Relaxed structures: I4/mmm In(101) on Im-3m Cs(111)

7 cells of In(101) on 1 of Cs(111), with [12-1] along [10-1]; the film is strained by −0.4% and −1.0% in the plane and +1.4% along its normal. The learned potential PET-MAD placed the film on the substrate, for up to three pairs of terminations. DFT then relaxed up to 6 Å on each side of the interface, with the rest of the substrate held and the rest of the film rigid, and the same atoms of each slab alone.

The interface (Cs7In35), relaxed in r2SCAN+rVV10:
42
Lattice="8.7124 0 0 -4.3562 7.5451 0 0 0 36" pbc="T T F"
Cs 0.01 0.015 6.509
Cs 4.358 2.516 8.167
Cs 0.008 5.034 9.829
Cs 0 0 11.739
Cs 4.47 0.438 15.625
Cs 0.216 3.098 15.655
Cs 4.616 5.337 15.751
In 7.437 0.493 18.021
In 3.103 2.929 18.253
In -1.197 5.501 18.316
In 1.74 5.513 18.419
In 1.625 0.426 18.465
In 6 3.02 18.563
In 0.181 2.904 19.691
In 4.582 0.435 20.115
In 3.439 6.952 21.051
In 3.823 3.823 21.177
In -2.348 5.679 21.24
In 1.955 1.348 21.426
In 0.747 5.219 21.458
In 6.662 2.308 21.587
In 7.91 1.075 24.043
In 4.799 2.153 24.043
In 1.687 3.231 24.043
In -1.424 4.309 24.043
In 4.176 5.387 24.043
In 1.065 6.465 24.043
In -2.047 7.542 24.043
In 6.03 0.726 26.716
In 2.918 1.804 26.716
In -0.193 2.881 26.716
In 5.408 3.959 26.716
In 2.296 5.037 26.716
In -0.816 6.115 26.716
In -3.927 7.193 26.716
In 4.154 0.384 29.442
In 1.043 1.462 29.442
In 6.643 2.54 29.442
In 3.532 3.618 29.442
In 0.42 4.695 29.442
In -2.691 5.773 29.442
In 2.91 6.851 29.442

The slab of Im-3m Cs(111) alone (Cs7), relaxed in r2SCAN+rVV10:
7
Lattice="8.7124 0 0 -4.3562 7.5451 0 0 0 24" pbc="T T F"
Cs 0.01 0.015 6.808
Cs 4.358 2.516 8.466
Cs 0.008 5.034 10.128
Cs 0 0 12.038
Cs 4.366 2.503 13.821
Cs 0.013 4.997 15.596
Cs -4.34 7.531 17.192

The strained slab of I4/mmm In(101) alone (In35), relaxed in r2SCAN+rVV10:
35
Lattice="8.7124 0 0 -4.3562 7.5451 0 0 0 24" pbc="T T F"
In 6.5 0.752 6.643
In 3.388 1.829 6.643
In 0.277 2.907 6.643
In 5.878 3.985 6.643
In 2.766 5.063 6.643
In -0.346 6.141 6.643
In -3.457 7.219 6.643
In 4.513 0.491 9.321
In 1.401 1.569 9.321
In 7.002 2.647 9.321
In 3.891 3.725 9.321
In 0.779 4.803 9.321
In -2.332 5.881 9.321
In 3.268 6.959 9.321
In 2.594 0.18 11.981
In -0.518 1.258 11.981
In 5.083 2.336 11.981
In 1.972 3.414 11.981
In -1.14 4.492 11.981
In 4.461 5.57 11.981
In 1.349 6.648 11.981
In 6.314 0.909 14.653
In 3.203 1.987 14.653
In 0.091 3.064 14.653
In 5.692 4.142 14.653
In 2.58 5.22 14.653
In -0.531 6.298 14.653
In -3.643 7.376 14.653
In 4.438 0.567 17.38
In 1.327 1.645 17.38
In 6.928 2.723 17.38
In 3.816 3.8 17.38
In 0.705 4.878 17.38
In -2.407 5.956 17.38
In 3.194 7.034 17.38
